Relaxed surfaces of SnZn15C16N32 (C2)

Miller indices refer to the conventional cell with roughly a = 10.8 Å, b = 17.7 Å, c = 10.4 Å, beta = 121.5°. A slab's termination, or an adsorbate's site, needn't be the most stable one. Unless it was free, the lattice is the bulk crystal's, which may come from another functional.

A (021) slab (32 C, 64 N, 2 Sn and 30 Zn atoms), relaxed in r2SCAN with the first 63 atoms held:
128
Lattice="10.8458 0 0 -0.0245 12.4712 0 0 0 25.4715" pbc="T T F"
N 9.726 6.531 10.342
N 6.953 0.184 10.405
N 4.276 6.478 10.417
C 2.976 0.368 10.637
C 5.371 6.877 10.788
C 10.824 6.86 10.771
Zn 1.325 9.255 10.946
Zn 6.732 9.303 10.926
C 7.821 0.78 11.043
Zn 3.992 2.989 10.968
Zn 9.341 3.114 11.018
N 6.469 7.311 11.111
N 3.844 1.014 11.224
N 7.76 4.28 11.219
N 1.073 7.237 11.166
Sn 10.821 0.166 11.253
N 2.392 4.118 11.336
N 10.551 10.369 11.347
Zn 8.098 6.242 11.416
N 5.111 10.337 11.355
Zn 2.675 6.126 11.533
C 6.679 3.858 11.608
Zn 5.374 12.325 11.57
N 8.705 1.318 11.683
C 1.276 3.748 11.672
C 4.01 9.932 11.701
C 9.434 9.991 11.699
N 5.603 3.462 12.031
N 0.164 3.407 12.062
N 2.908 9.577 12.097
N 8.319 9.674 12.082
N 8.435 6.466 13.375
N 0.221 0.104 13.523
N 2.957 6.352 13.538
N 5.662 0.097 13.555
C 9.516 6.083 13.802
C 4.073 6.02 13.913
C 1.314 12.229 13.905
Zn 5.4 3.612 14.033
C 6.738 12.228 13.964
Zn 10.795 3.662 14.082
Zn 2.678 9.818 14.097
Zn 8.07 9.834 14.113
N 10.593 5.665 14.204
N 2.429 11.851 14.228
N 5.185 5.635 14.259
N 7.84 11.837 14.326
N 3.769 2.538 14.393
N 9.236 2.54 14.531
Zn 6.854 6.684 14.538
N 1.064 8.744 14.478
N 6.495 8.694 14.549
Zn 4.04 0.541 14.583
Zn 9.447 0.521 14.631
Zn 1.357 6.735 14.662
C 2.675 2.947 14.757
C 8.098 2.888 14.817
C 10.797 9.128 14.813
C 5.374 9.066 14.876
N 6.96 3.179 15.161
N 1.58 3.317 15.161
N 4.253 9.397 15.243
N 9.684 9.468 15.192
N 3.1 0.323 7.096
N 5.713 6.424 7.444
N 0.295 6.488 7.363
N 8.484 0.239 7.48
C 4.126 12.355 7.455
C 1.367 6.057 7.646
C 6.809 6.024 7.673
C 9.553 12.296 7.683
N 5.238 11.883 7.807
N 2.51 5.595 7.905
N 7.975 5.59 7.874
N 10.713 11.835 7.881
Zn 1.523 0.413 8.19
N 3.813 8.766 8.227
N 9.199 8.794 8.167
Zn 5.281 10.023 8.191
Zn 10.746 9.952 8.162
N 1.13 2.454 8.343
N 6.538 2.534 8.27
Zn 2.594 3.729 8.253
Zn 8.059 3.732 8.265
Zn 4.059 6.706 8.349
Zn 9.488 6.754 8.284
Zn 6.806 0.484 8.379
C 8.091 9.178 8.522
C 5.412 2.894 8.591
C 2.676 9.09 8.552
C -0.001 2.804 8.662
N 1.548 9.337 8.942
N 6.993 9.504 8.942
N 9.724 3.105 9.04
N 4.295 3.19 8.981
N 2.067 12.214 10.083
N 4.313 0.294 16.577
N 9.743 0.262 16.619
N 1.691 6.439 16.618
N 7.111 6.41 16.568
C 8.228 6.76 16.932
C 0.01 0.57 17.007
C 5.422 0.583 16.993
C 2.786 6.752 17.064
Zn 1.36 2.994 17.207
Zn 6.765 3 17.208
Zn 9.49 9.213 17.248
N 1.135 0.943 17.32
N 6.541 0.94 17.345
N 9.328 7.163 17.297
Zn 4.044 9.195 17.289
Zn 8.016 12.186 17.34
Zn 10.831 5.949 17.358
Zn 2.617 12.202 17.35
N 3.874 7.144 17.456
N 10.666 4.087 17.696
N 5.262 4.167 17.658
N 2.536 10.345 17.744
N 7.94 10.319 17.704
C 4.106 3.714 17.86
C 9.497 3.676 17.913
C 6.798 9.849 17.935
C 1.373 9.907 17.953
N 3.017 3.299 18.099
N 8.393 3.308 18.162
N 5.726 9.399 18.195
N 0.279 9.509 18.191
Sn 5.699 6.177 18.365

A (10-1) slab (48 C, 96 N, 3 Sn and 45 Zn atoms), relaxed in r2SCAN with the first 136 atoms held:
192
Lattice="10.418 0 0 0 17.5123 0 0 0 32.3679" pbc="T T F"
Zn 7.582 0.458 11.561
C 2.373 0.556 11.561
Zn 2.373 4.619 11.561
C 7.582 5.101 11.561
Sn 7.582 8.77 11.561
C 2.373 9.395 11.561
Zn 2.373 13.54 11.561
C 7.582 13.768 11.561
Zn 0.095 2.121 11.766
Zn 5.16 6.532 11.812
Zn 0.12 10.925 11.763
Zn 5.304 15.341 11.814
N 1.335 0.583 12.208
N 6.567 13.799 12.244
N 6.575 5.129 12.259
N 1.396 9.437 12.297
N 8.78 1.701 12.605
N 8.775 10.429 12.581
N 1.081 12.499 12.648
N 3.563 14.81 12.622
N 6.273 16.909 12.582
N 1.055 3.652 12.663
N 3.505 5.857 12.652
N 5.52 8.267 12.779
N 9.935 7.07 13.226
N 9.942 15.766 13.248
N 4.74 2.684 13.273
N 4.683 11.519 13.252
C 8.209 10.945 13.545
C 8.244 2.231 13.567
C 2.964 6.43 13.588
C 3.003 15.309 13.588
C 6.563 16.945 13.777
C 0.938 3.726 13.879
Zn 6.182 4.017 13.866
Zn 0.993 8.329 13.879
C 0.974 12.482 13.866
Zn 6.147 12.774 13.88
Zn 0.919 17.086 13.866
C 5.767 8.189 13.968
C 4.12 2.188 14.201
C 9.327 6.553 14.158
C 4.086 10.987 14.179
C 9.366 15.187 14.158
N 7.646 2.763 14.494
N 2.388 7.009 14.497
N 7.59 11.44 14.473
N 2.394 15.826 14.52
N 6.809 17.023 14.967
N 0.83 3.742 15.098
N 8.767 6.054 15.123
N 3.549 10.457 15.14
N 0.856 12.408 15.082
N 8.824 14.613 15.093
N 3.555 1.673 15.164
N 6.057 8.153 15.164
N 0.515 0.681 15.448
N 5.762 5.043 15.501
N 0.576 9.34 15.537
N 5.755 13.885 15.487
Zn 7.025 6.585 15.932
Zn 7.169 15.288 15.934
Zn 1.791 2.169 15.983
Zn 1.817 10.877 15.98
Sn 4.747 0.013 16.184
C 9.956 0.639 16.184
Zn 9.956 4.784 16.184
C 4.747 5.012 16.184
Zn 4.747 9.214 16.184
C 9.956 9.312 16.184
Zn 9.956 13.375 16.184
C 4.747 13.857 16.184
Zn 7.702 2.169 16.385
Zn 2.469 6.585 16.436
Zn 7.677 10.877 16.388
Zn 2.325 15.288 16.434
N 8.917 9.34 16.831
N 8.979 0.681 16.92
N 3.731 5.043 16.867
N 3.739 13.885 16.881
N 5.939 1.673 17.204
N 0.727 6.054 17.245
N 3.437 8.153 17.204
N 5.945 10.457 17.228
N 8.664 3.742 17.27
N 8.637 12.408 17.286
N 0.67 14.613 17.274
N 2.684 17.023 17.401
N 7.1 15.826 17.848
N 1.848 2.763 17.874
N 7.106 7.009 17.871
N 1.904 11.44 17.895
C 5.374 2.188 18.167
C 0.167 6.553 18.21
C 5.408 10.987 18.189
C 0.128 15.187 18.21
C 3.727 8.189 18.4
C 8.556 3.726 18.489
Zn 3.311 4.017 18.502
Zn 8.501 8.329 18.489
C 8.52 12.482 18.502
Zn 3.347 12.774 18.488
Zn 8.575 17.086 18.501
C 2.931 16.945 18.59
C 1.25 2.231 18.801
C 6.53 6.43 18.78
C 1.285 10.945 18.823
C 6.491 15.309 18.78
N 4.754 2.684 19.095
N 9.977 7.07 19.142
N 4.811 11.519 19.116
N 9.97 15.766 19.12
N 3.974 8.267 19.589
N 8.439 3.652 19.705
N 5.988 5.857 19.716
N 8.413 12.499 19.72
N 5.931 14.81 19.746
N 0.713 1.701 19.763
N 0.719 10.429 19.787
N 3.221 16.909 19.786
N 2.919 5.129 20.109
N 8.098 9.437 20.071
N 2.927 13.799 20.124
N 8.159 0.583 20.159
Zn 9.399 2.121 20.602
Zn 4.333 6.532 20.556
Zn 9.374 10.925 20.605
Zn 4.19 15.341 20.554
Zn 1.911 0.458 20.806
C 7.12 0.556 20.806
Zn 7.12 4.619 20.806
C 1.911 5.101 20.806
Sn 1.911 8.77 20.806
C 7.12 9.395 20.806
Zn 7.12 13.54 20.806
C 1.911 13.768 20.806
N 9.887 17.313 8.314
N 0.565 0.788 8.378
N 3.163 2.216 8.408
N 7.399 2.943 8.703
Zn 2.754 0.404 8.796
N 2.484 16.044 8.776
N 2.706 7.091 8.94
C 0.257 1.774 9.074
C 3.323 2.909 9.386
C 9.39 17.087 9.437
Zn 8.841 3.864 9.481
C 6.885 2.307 9.597
C 1.946 6.506 9.65
C 1.901 15.38 9.58
N 10.371 2.674 9.826
Zn 4.221 7.848 9.98
N 3.565 3.541 10.435
N 1.205 5.805 10.398
N 1.298 14.633 10.4
N 6.38 1.625 10.508
N 8.923 16.799 10.517
N 3.319 9.401 10.833
N 3.414 0.514 10.934
N 8.614 5.162 10.893
N 8.634 13.678 10.975
Zn 4.662 2.097 11.331
Zn 9.939 15.105 11.277
Zn 10.192 6.21 11.506
Zn 9.72 6.21 20.862
Zn 4.832 2.097 21.037
Zn 9.973 15.105 21.091
N 6.08 0.514 21.434
N 0.859 13.678 21.393
N 0.88 5.162 21.475
N 6.175 9.401 21.535
N 3.114 1.625 21.86
N 5.929 3.541 21.933
N 0.571 16.799 21.851
N 8.289 5.805 21.97
N 8.196 14.633 21.968
Zn 5.273 7.848 22.388
N 9.541 2.674 22.542
C 7.548 6.506 22.718
C 2.609 2.307 22.771
C 7.592 15.38 22.788
Zn 0.653 3.864 22.887
C 0.104 17.087 22.931
C 6.171 2.909 22.982
C 9.237 1.774 23.294
N 6.788 7.091 23.428
Zn 6.739 0.404 23.572
N 7.009 16.044 23.592
N 2.095 2.943 23.665
N 8.929 0.788 23.99
N 6.331 2.216 23.96
N 10.025 17.313 24.054

A (021) slab (32 C, 64 N, 2 Sn and 30 Zn atoms), relaxed in r2SCAN with the first 60 atoms held:
128
Lattice="10.8458 0 0 -0.0245 12.4712 0 0 0 25.6505" pbc="T T F"
N 3.012 0.318 10.407
N 8.38 0.204 10.57
N 0.214 6.421 10.587
N 5.62 6.428 10.555
C 4.069 12.406 10.835
C 6.737 6.081 10.938
C 9.471 12.344 10.945
C 1.315 6.08 10.997
Zn 2.647 3.686 11.145
Zn 8.101 3.67 11.129
Zn 10.799 9.936 11.065
Zn 5.348 9.985 11.114
N 5.145 11.989 11.236
N 7.852 5.703 11.26
N 10.584 11.959 11.291
N 2.417 5.69 11.358
N 9.168 8.862 11.425
N 6.487 2.596 11.51
Zn 1.431 0.536 11.57
N 1.072 2.546 11.581
Zn 9.439 6.864 11.615
N 3.788 8.863 11.564
Zn 6.78 0.587 11.694
Zn 4 6.845 11.663
C 5.374 2.98 11.845
C 2.65 9.212 11.849
C 8.073 9.271 11.789
C 10.797 2.918 11.908
N 4.261 3.32 12.224
N 1.512 9.502 12.193
N 6.979 9.641 12.193
N 9.675 3.25 12.276
N 2.043 12.367 13.375
N 9.702 6.707 13.609
N 6.928 0.359 13.672
N 4.252 6.653 13.684
C 2.952 0.544 13.904
C 10.8 7.036 14.038
C 5.347 7.053 14.055
Zn 3.968 3.165 14.236
Zn 1.301 9.431 14.213
Zn 6.708 9.478 14.193
C 7.796 0.956 14.31
Zn 9.317 3.29 14.285
N 1.049 7.413 14.433
N 6.445 7.487 14.378
Sn 10.797 0.342 14.521
N 3.82 1.19 14.491
N 7.735 4.455 14.487
N 2.368 4.294 14.603
N 5.086 10.512 14.622
N 10.526 10.545 14.614
Zn 8.073 6.417 14.683
Zn 5.374 0.03 14.837
Zn 2.65 6.302 14.8
N 8.681 1.494 14.95
C 1.252 3.923 14.939
C 6.655 4.033 14.875
C 3.986 10.108 14.968
C 9.409 10.167 14.966
N 7.849 5.109 7.172
N 1.568 6.442 7.499
N 9.855 0.245 7.628
N 4.527 0.348 7.578
C 8.48 6.055 7.552
C 5.588 0.871 7.739
C 0.11 0.671 7.763
N 1.286 1.114 7.861
N 6.732 1.384 7.876
Zn 7.033 3.36 7.948
C 2.57 6.927 7.915
N 9.183 7.009 7.998
Zn 1.462 2.933 8.334
N 5.244 4.356 8.314
Sn 5.651 6.584 8.258
N 3.643 7.44 8.328
Zn 9.187 8.911 8.33
N 2.266 10.482 8.343
Zn 2.815 0.019 8.36
N 7.831 10.357 8.37
Zn 8.153 0.149 8.489
N 10.769 4.063 8.531
Zn 3.805 9.348 8.474
Zn 0.009 6.086 8.562
C 1.161 10.03 8.646
C 4.166 3.937 8.723
C 6.694 10.054 8.699
C 9.682 3.626 8.899
N 0.082 9.604 9.033
N 5.572 9.765 9.11
N 3.092 3.553 9.16
N 8.585 3.255 9.272
N 0.133 3.608 15.33
N 5.573 3.66 15.303
N 8.288 9.875 15.341
N 2.874 9.78 15.359
N 0.145 0.342 16.738
N 8.334 6.641 16.679
N 5.59 0.298 16.813
N 2.901 6.574 16.771
C 9.432 6.332 17.111
C 1.258 0.046 17.155
C 6.701 0.022 17.229
C 4.021 6.298 17.169
Zn 9.245 1.004 17.344
Zn 3.89 0.927 17.449
Zn 5.378 3.898 17.365
Zn 10.783 3.926 17.415
Zn 2.643 10.111 17.412
Zn 8.064 10.138 17.447
N 5.147 5.95 17.492
N 10.54 5.961 17.477
Zn 1.223 7.141 17.513
Zn 6.652 7.158 17.464
N 2.358 12.169 17.48
N 7.806 12.161 17.564
N 3.825 2.791 17.791
N 6.527 9.014 17.841
N 9.258 2.827 17.892
N 1.117 9 17.875
C 2.68 3.252 18.035
C 8.098 3.266 18.097
C 10.801 9.429 18.096
C 5.373 9.456 18.078
N 1.603 3.678 18.305
N 7 3.659 18.335
N 9.706 9.816 18.344
N 4.288 9.866 18.34

A (010) slab (32 C, 64 N, 2 Sn and 30 Zn atoms), relaxed in r2SCAN with the first 62 atoms held:
128
Lattice="10.3925 0 0 4.7585 9.2677 0 0 0 30.8004" pbc="T T F"
N 6.683 0.573 11.521
N 8.468 8.694 11.521
C 4.451 4.233 11.898
C 10.7 5.034 11.898
C 3.106 0.366 12.02
Zn 11.276 2.269 11.999
Zn 3.875 6.999 11.999
C 12.045 8.902 12.02
Zn 6.759 2.492 12.052
Zn 8.392 6.776 12.052
N 2.555 1.333 12.537
N 4.997 3.306 12.477
N 10.154 5.962 12.477
N 12.596 7.935 12.537
N 7.885 3.003 13.62
N 7.266 6.265 13.62
N 10.252 2.391 13.734
C 9.081 2.714 13.656
C 6.07 6.553 13.656
N 4.899 6.877 13.734
Zn 3.81 2.347 13.797
Zn 11.341 6.921 13.797
Sn 0 0 14.237
Zn 7.575 4.634 14.681
C 5.196 0 14.779
N 5.095 1.219 14.807
N 10.056 8.048 14.807
N 2.587 3.428 14.904
C 2.379 4.634 14.863
N 12.564 5.839 14.904
N 1.452 0.595 15.896
N 6.1 4.045 15.924
N 9.051 5.223 15.924
N 13.699 8.673 15.896
Zn 6.056 2.12 16.345
Zn 9.095 7.147 16.345
C 8.342 0.348 16.412
Zn 1.529 2.537 16.392
Zn 13.622 6.73 16.392
C 6.809 8.919 16.412
C 9.661 4.306 16.454
C 5.49 4.962 16.454
N 7.799 1.323 16.907
N 7.352 7.944 16.907
N 10.213 3.351 16.986
N 4.938 5.917 16.986
N 4.818 1.676 17.875
C 3.79 2.336 17.949
C 11.361 6.932 17.949
N 10.333 7.592 17.875
N 2.755 2.988 17.966
N 12.396 6.28 17.966
Zn 8.986 2.336 18.241
Zn 6.165 6.932 18.241
Zn 5.196 0 18.843
Zn 2.379 4.634 19.007
C 0 0 19.236
N 10.249 1.215 19.266
C 7.575 4.634 19.324
N 4.902 8.053 19.266
N 7.736 3.419 19.353
N 7.415 5.849 19.353
N 1.721 0.735 7.073
N 13.43 8.533 7.073
N 5.875 3.862 7.216
N 9.275 5.406 7.216
C 8.233 0.211 7.669
C 9.729 4.411 7.706
C 5.422 4.856 7.706
C 6.918 9.057 7.669
Zn 1.322 2.364 7.877
Zn 13.829 6.903 7.877
Zn 6.271 2.25 8.059
Zn 8.88 7.017 8.059
N 10.155 3.353 8.204
N 4.995 5.915 8.204
N 7.817 1.21 8.281
N 7.333 8.058 8.281
N 2.791 3.009 9.057
N 12.359 6.259 9.057
N 4.771 1.585 9.192
C 3.777 2.293 9.151
C 11.374 6.975 9.151
N 10.379 7.683 9.192
Zn 9.007 2.302 9.436
Zn 6.144 6.966 9.436
Zn 2.379 4.634 10.08
Zn 5.196 0 10.274
C 7.575 4.634 10.433
N 7.654 3.41 10.452
N 7.497 5.858 10.452
C 0 0 10.555
N 10.279 1.221 10.574
N 4.872 8.046 10.574
N 11.293 4.127 11.331
N 3.858 5.141 11.331
N 6.72 0.453 20.098
N 8.444 8.749 20.11
N 11.291 4.14 20.234
N 3.898 5.14 20.294
C 2.974 0.266 20.712
Zn 11.176 2.271 20.731
C 4.418 4.121 20.746
C 12.132 8.88 20.686
Zn 6.689 2.376 20.787
C 10.623 4.987 20.815
Zn 8.434 6.85 20.754
Zn 4.074 7.025 20.814
N 4.869 3.062 21.156
N 12.799 8.038 21.294
N 2.281 1.05 21.367
N 9.983 5.838 21.409
N 10.161 1.905 22.435
C 8.92 2.135 22.416
N 7.766 2.429 22.401
N 5.187 7.593 22.419
Zn 0.477 0.195 22.5
N 7.48 6.721 22.503
C 6.36 7.138 22.476
Zn 3.74 2.143 22.606
Zn 11.994 7.239 22.831
N 4.51 0.665 23.475
N 2.786 3.476 23.522
C 12.569 4.491 23.567
C 9.772 8.866 23.57
N 11.903 5.546 23.693
N 10.352 7.762 23.721
Sn 9.663 5.707 23.811

A (001) slab (32 C, 64 N, 2 Sn and 30 Zn atoms), relaxed in r2SCAN with the first 64 atoms held:
128
Lattice="10.2994 0 0 -4.5888 9.2207 0 0 0 31.634" pbc="T T F"
N 5.433 1.665 12.168
N -2.074 6.346 12.154
N 5.336 7.508 12.155
N 2.586 2.883 12.253
Zn 9.925 0.205 12.667
C 1.952 1.937 12.702
C 5.996 2.604 12.714
Zn -2.109 4.452 12.702
Zn 2.466 4.792 12.737
C 4.736 6.592 12.702
C -1.432 7.24 12.69
Zn 0.887 8.976 12.702
N 1.388 0.948 13.15
N 6.511 3.577 13.25
N 4.183 5.647 13.249
N -0.842 8.162 13.235
N -0.878 4.087 14.237
N 1.237 5.315 14.249
C 7.716 0.012 14.298
N 8.741 0.686 14.266
C 0.178 4.704 14.264
N 2.115 8.547 14.27
Zn 5.348 4.607 14.537
Zn -2.047 9.205 14.517
Zn -1.137 2.388 15.208
Zn 1.724 6.908 15.332
C 4.008 2.235 15.53
N 3.88 1.017 15.554
N 4.137 3.449 15.575
N 6.662 5.66 15.614
C 6.828 6.868 15.571
N -3.322 8.089 15.593
N 0.672 2.015 16.02
N 7.781 2.821 16.648
N 3.135 6.208 16.559
N 0.259 7.47 16.633
C 1.072 2.808 16.853
Zn 4.825 0.161 17.131
C 7.166 1.883 17.142
Zn 3.219 4.328 17.142
C -0.353 6.54 17.142
Sn 5.696 9.172 17.142
Zn 7.665 4.746 17.153
C 3.622 6.927 17.431
N 6.6 0.915 17.636
N 1.499 3.565 17.725
N -0.913 5.578 17.651
N 4.154 7.638 18.264
N 3.56 0.652 18.67
N 4.414 3.897 18.709
N 6.477 5.211 18.729
N -3.063 8.507 18.691
C -2.036 9.186 18.713
C 5.444 4.553 18.754
Zn 0.243 4.516 18.952
Zn 3.015 9.092 19.076
Zn 3.918 2.297 19.746
Zn 6.805 6.869 19.766
N 8.939 1.006 20.018
C 9.086 2.224 19.986
N -1.051 3.436 20.014
N 1.452 5.662 20.035
C 1.527 6.882 20.02
N 1.608 8.103 20.047
N -0.155 7.701 7.747
N 7.344 3.085 7.846
Sn 3.312 3.924 7.775
N 0.292 1.506 7.862
N 3.104 6.011 7.997
C 6.917 2.083 8.345
C 0.856 2.448 8.34
C -0.532 6.708 8.305
C 3.675 6.966 8.444
Zn 4.919 0.057 8.609
Zn 5.691 9.069 8.659
N 1.439 3.46 8.796
Zn 7.847 4.636 8.757
N 6.51 1.02 8.851
N -0.886 5.658 8.869
N 4.186 7.982 8.941
N 3.472 0.712 9.833
N 4.396 3.827 9.794
N -3.091 8.494 9.802
C -2.108 9.219 9.847
C 5.36 4.572 9.884
N 6.34 5.302 9.887
Zn 0.345 4.592 10.009
Zn 3.065 9.187 10.084
Zn 3.962 2.277 10.919
Zn 6.779 6.923 10.894
N 8.999 1.092 11.084
C 9.078 2.32 11.056
N -1.134 3.543 11.066
C 1.647 6.875 11.111
N 1.739 8.1 11.108
N 1.544 5.66 11.169
N 2.408 2.82 21.02
N -1.946 6.32 20.991
N 5.337 1.82 21.066
N 5.449 7.398 21.092
Zn 9.855 0.021 21.513
Zn -2.01 4.412 21.516
Zn 2.49 4.775 21.452
C 1.678 2.068 21.629
C 5.991 2.74 21.555
C 4.757 6.499 21.559
C -1.333 7.086 21.712
N 4.151 5.568 22.05
N 6.599 3.66 22.07
Zn 4.87 0.404 22.324
N 0.96 1.297 22.279
N -0.715 7.837 22.465
N 8.665 0.483 23.128
N 1.264 5.251 23.122
N -0.77 3.894 23.153
C 0.249 4.572 23.164
Zn 1.021 7.111 23.187
C 7.555 0.015 23.284
Zn -0.62 2.031 23.351
N 1.846 8.779 23.39
Zn 5.433 4.726 23.513
N 3.795 1.161 23.813
Zn 2.285 0.132 23.978
C 4.009 2.362 24.103
N 6.622 5.946 24.264
N 4.263 3.493 24.368
C 6.622 7.145 24.405
N -3.679 8.368 24.597
